Relaxed surfaces of Mo5B3 (I4/mcm)

Miller indices refer to the conventional cell with roughly a = 5.9 Å, c = 10.9 Å. A slab's termination, or an adsorbate's site, needn't be the most stable one. Unless it was free, the lattice is the bulk crystal's, which may come from another functional.

A (102) slab (24 B and 40 Mo atoms), relaxed in r2SCAN:
64
Lattice="5.882 0 0 0 16.0121 0 0 0 21.5403" pbc="T T F"
B 2.177 4.143 7.345
B 3.705 12.149 7.345
Mo 1.83 1.8 7.465
Mo 4.052 9.806 7.465
Mo 5.835 3.754 7.785
Mo 1.095 6.146 7.767
Mo 0.047 11.76 7.785
Mo 4.787 14.152 7.767
B 3.564 3.193 7.896
B 2.926 7.762 7.944
B 2.318 11.199 7.896
B 2.956 15.768 7.944
Mo 4.782 1.21 8.015
Mo 1.1 9.216 8.015
Mo 3.811 5.484 8.312
Mo 2.071 13.49 8.312
Mo 4.889 7.702 9.24
Mo 0.993 15.708 9.24
B 0.621 2.021 9.283
B 5.261 10.027 9.283
Mo 1.91 4.026 9.62
Mo 3.972 12.032 9.62
B 5.872 5.518 9.749
B 0.01 13.524 9.749
Mo 2.921 1.538 9.76
Mo 2.961 9.544 9.76
Mo 1.937 7.028 9.975
Mo 3.945 15.034 9.975
B 5.174 1.016 10.229
Mo 4.867 3.336 10.236
B 0.708 9.022 10.229
Mo 1.015 11.342 10.236
Mo 3.956 5.558 11.305
B 3.649 7.877 11.311
Mo 1.926 13.564 11.305
B 2.233 15.883 11.311
Mo 1.004 1.865 11.565
Mo 4.878 9.871 11.565
B 2.951 3.375 11.792
Mo 0.02 7.355 11.78
B 2.931 11.381 11.792
Mo 5.862 15.361 11.78
Mo 1.031 4.867 11.92
Mo 4.851 12.873 11.92
Mo 3.934 1.191 12.3
B 2.32 6.872 12.258
Mo 1.948 9.197 12.3
B 3.562 14.878 12.258
Mo 5.012 3.409 13.228
Mo 0.87 11.415 13.228
Mo 4.041 7.683 13.525
Mo 1.841 15.689 13.525
B 0.015 1.131 13.597
B 5.259 5.7 13.645
B 5.867 9.137 13.597
B 0.623 13.706 13.645
Mo 1.846 2.747 13.774
Mo 2.988 5.139 13.756
Mo 4.036 10.753 13.774
Mo 2.894 13.145 13.756
Mo 1.111 7.093 14.075
Mo 4.771 15.099 14.075
B 0.764 4.75 14.195
B 5.118 12.756 14.195

A (102) slab with H added as an adsorbate (24 B, 1 H and 40 Mo atoms), relaxed in r2SCAN with the first 32 atoms held:
65
Lattice="5.882 0 0 0 16.0121 0 0 0 21.5403" pbc="T T F"
B 2.177 4.143 6.095
B 3.705 12.149 6.095
Mo 1.83 1.8 6.215
Mo 4.052 9.806 6.215
Mo 5.835 3.754 6.535
Mo 1.095 6.146 6.517
Mo 0.047 11.76 6.535
Mo 4.787 14.152 6.517
B 3.564 3.193 6.646
B 2.318 11.199 6.646
B 2.926 7.762 6.694
B 2.956 15.768 6.694
Mo 4.782 1.21 6.765
Mo 1.1 9.216 6.765
Mo 3.811 5.484 7.062
Mo 2.071 13.49 7.062
B 0.621 2.021 8.033
Mo 4.889 7.702 7.99
B 5.261 10.027 8.033
Mo 0.993 15.708 7.99
Mo 1.91 4.026 8.37
Mo 3.972 12.032 8.37
Mo 2.921 1.538 8.51
B 5.872 5.518 8.499
Mo 2.961 9.544 8.51
B 0.01 13.524 8.499
Mo 1.937 7.028 8.725
Mo 3.945 15.034 8.725
B 5.174 1.016 8.979
Mo 4.867 3.336 8.986
B 0.708 9.022 8.979
Mo 1.015 11.342 8.986
Mo 3.957 5.555 10.055
B 3.649 7.874 10.061
Mo 1.931 13.556 10.064
B 2.238 15.878 10.07
Mo 1.008 1.86 10.317
Mo 4.88 9.87 10.315
B 2.953 3.375 10.542
Mo 0.02 7.355 10.531
B 2.934 11.384 10.548
Mo 5.868 15.35 10.511
Mo 1.032 4.868 10.669
Mo 4.846 12.879 10.675
Mo 3.938 1.193 11.042
B 2.324 6.871 11.007
B 3.564 14.884 11.012
Mo 1.954 9.196 11.05
Mo 5.02 3.409 11.976
Mo 0.882 11.415 11.969
B 0.012 1.126 12.341
Mo 4.044 7.686 12.275
B 5.873 9.138 12.342
B 0.624 13.705 12.34
Mo 1.816 15.71 12.286
B 5.26 5.701 12.4
Mo 1.844 2.75 12.525
Mo 2.988 5.141 12.506
Mo 4.03 10.757 12.524
Mo 2.906 13.138 12.533
Mo 1.116 7.095 12.824
Mo 4.792 15.102 12.833
B 0.766 4.754 12.948
B 5.139 12.753 12.939
H 2.991 14.723 13.637

A (102) slab with H added as an adsorbate (24 B, 1 H and 40 Mo atoms), relaxed in r2SCAN with the first 32 atoms held:
65
Lattice="5.882 0 0 0 16.0121 0 0 0 21.5403" pbc="T T F"
B 2.177 4.143 6.095
B 3.705 12.149 6.095
Mo 1.83 1.8 6.215
Mo 4.052 9.806 6.215
Mo 5.835 3.754 6.535
Mo 1.095 6.146 6.517
Mo 0.047 11.76 6.535
Mo 4.787 14.152 6.517
B 3.564 3.193 6.646
B 2.318 11.199 6.646
B 2.926 7.762 6.694
B 2.956 15.768 6.694
Mo 4.782 1.21 6.765
Mo 1.1 9.216 6.765
Mo 3.811 5.484 7.062
Mo 2.071 13.49 7.062
B 0.621 2.021 8.033
Mo 4.889 7.702 7.99
B 5.261 10.027 8.033
Mo 0.993 15.708 7.99
Mo 1.91 4.026 8.37
Mo 3.972 12.032 8.37
Mo 2.921 1.538 8.51
B 5.872 5.518 8.499
Mo 2.961 9.544 8.51
B 0.01 13.524 8.499
Mo 1.937 7.028 8.725
Mo 3.945 15.034 8.725
B 5.174 1.016 8.979
Mo 4.867 3.336 8.986
B 0.708 9.022 8.979
Mo 1.015 11.342 8.986
Mo 3.953 5.555 10.055
B 3.646 7.872 10.059
Mo 1.935 13.555 10.073
B 2.235 15.88 10.059
Mo 1.006 1.866 10.316
Mo 4.885 9.86 10.306
B 2.95 3.376 10.543
Mo 0.016 7.351 10.529
B 2.942 11.363 10.535
Mo 5.865 15.359 10.524
Mo 1.031 4.869 10.672
Mo 4.853 12.871 10.683
Mo 3.933 1.193 11.047
B 2.319 6.872 11.005
Mo 1.947 9.189 11.033
B 3.566 14.883 11.002
Mo 5.012 3.41 11.973
Mo 0.861 11.414 11.996
B 0.016 1.137 12.343
Mo 4.036 7.684 12.275
B 5.859 9.15 12.339
Mo 1.845 15.692 12.27
B 5.254 5.703 12.394
B 0.631 13.723 12.363
Mo 1.841 2.751 12.526
Mo 2.983 5.138 12.507
Mo 4.098 10.76 12.546
Mo 2.909 13.169 12.546
Mo 1.109 7.09 12.821
Mo 4.773 15.103 12.82
B 0.759 4.757 12.95
B 5.132 12.786 12.958
H 2.378 11.533 13.365

A (102) slab (24 B and 40 Mo atoms), relaxed in HSE06+D4 with the first 32 atoms held:
64
Lattice="5.882 0 0 0 16.0121 0 0 0 21.5403" pbc="T T F"
B 2.177 4.143 6.095
B 3.705 12.149 6.095
Mo 1.83 1.8 6.215
Mo 4.052 9.806 6.215
Mo 5.835 3.754 6.535
Mo 1.095 6.146 6.517
Mo 0.047 11.76 6.535
Mo 4.787 14.152 6.517
B 3.564 3.193 6.646
B 2.318 11.199 6.646
B 2.926 7.762 6.694
B 2.956 15.768 6.694
Mo 4.782 1.21 6.765
Mo 1.1 9.216 6.765
Mo 3.811 5.484 7.062
Mo 2.071 13.49 7.062
B 0.621 2.021 8.033
Mo 4.889 7.702 7.99
B 5.261 10.027 8.033
Mo 0.993 15.708 7.99
Mo 1.91 4.026 8.37
Mo 3.972 12.032 8.37
Mo 2.921 1.538 8.51
B 5.872 5.518 8.499
Mo 2.961 9.544 8.51
B 0.01 13.524 8.499
Mo 1.937 7.028 8.725
Mo 3.945 15.034 8.725
B 5.174 1.016 8.979
Mo 4.867 3.336 8.986
B 0.708 9.022 8.979
Mo 1.015 11.342 8.986
Mo 3.951 5.554 10.01
B 3.654 7.874 10.025
Mo 1.931 13.56 10.01
B 2.228 15.88 10.025
Mo 1.011 1.856 10.281
Mo 4.871 9.862 10.281
B 2.953 3.363 10.5
Mo 0.016 7.342 10.494
B 2.929 11.369 10.5
Mo 5.866 15.348 10.494
Mo 1.031 4.866 10.619
Mo 4.851 12.872 10.619
Mo 3.943 1.177 11.011
B 2.324 6.869 10.963
Mo 1.939 9.183 11.011
B 3.558 14.875 10.963
Mo 5.026 3.398 11.905
Mo 0.856 11.404 11.905
Mo 4.045 7.665 12.209
Mo 1.837 15.671 12.209
B 0.021 1.127 12.284
B 5.253 5.688 12.3
B 5.861 9.133 12.284
B 0.629 13.694 12.3
Mo 2.98 5.12 12.406
Mo 2.902 13.127 12.406
Mo 1.846 2.734 12.454
Mo 4.036 10.74 12.454
Mo 1.104 7.089 12.743
Mo 4.778 15.095 12.743
B 0.772 4.74 12.857
B 5.11 12.746 12.857

A (102) slab with H added as an adsorbate (24 B, 1 H and 40 Mo atoms), relaxed in HSE06+D4 with the first 32 atoms held:
65
Lattice="5.882 0 0 0 16.0121 0 0 0 21.5403" pbc="T T F"
B 2.177 4.143 6.095
B 3.705 12.149 6.095
Mo 1.83 1.8 6.215
Mo 4.052 9.806 6.215
Mo 5.835 3.754 6.535
Mo 1.095 6.146 6.517
Mo 0.047 11.76 6.535
Mo 4.787 14.152 6.517
B 3.564 3.193 6.646
B 2.318 11.199 6.646
B 2.926 7.762 6.694
B 2.956 15.768 6.694
Mo 4.782 1.21 6.765
Mo 1.1 9.216 6.765
Mo 3.811 5.484 7.062
Mo 2.071 13.49 7.062
B 0.621 2.021 8.033
Mo 4.889 7.702 7.99
B 5.261 10.027 8.033
Mo 0.993 15.708 7.99
Mo 1.91 4.026 8.37
Mo 3.972 12.032 8.37
Mo 2.921 1.538 8.51
B 5.872 5.518 8.499
Mo 2.961 9.544 8.51
B 0.01 13.524 8.499
Mo 1.937 7.028 8.725
Mo 3.945 15.034 8.725
B 5.174 1.016 8.979
Mo 4.867 3.336 8.986
B 0.708 9.022 8.979
Mo 1.015 11.342 8.986
Mo 3.951 5.554 10.009
B 3.654 7.874 10.026
Mo 1.935 13.558 10.016
B 2.232 15.88 10.034
Mo 1.015 1.852 10.283
Mo 4.874 9.86 10.279
B 2.956 3.367 10.499
Mo 0.017 7.344 10.494
B 2.932 11.372 10.499
Mo 5.872 15.336 10.471
Mo 1.029 4.864 10.62
Mo 4.85 12.874 10.624
Mo 3.95 1.183 11.001
B 2.325 6.87 10.964
Mo 1.943 9.185 11.009
B 3.567 14.881 10.963
Mo 5.033 3.399 11.905
Mo 0.874 11.408 11.9
Mo 4.046 7.668 12.209
Mo 1.813 15.689 12.219
B 0.017 1.109 12.271
B 5.252 5.687 12.313
B 5.866 9.134 12.276
B 0.627 13.692 12.258
Mo 2.98 5.121 12.407
Mo 4.025 10.756 12.445
Mo 2.913 13.124 12.438
Mo 1.853 2.734 12.451
Mo 1.103 7.085 12.743
Mo 4.798 15.084 12.754
B 0.775 4.744 12.862
B 5.136 12.742 12.858
H 2.993 14.694 13.536
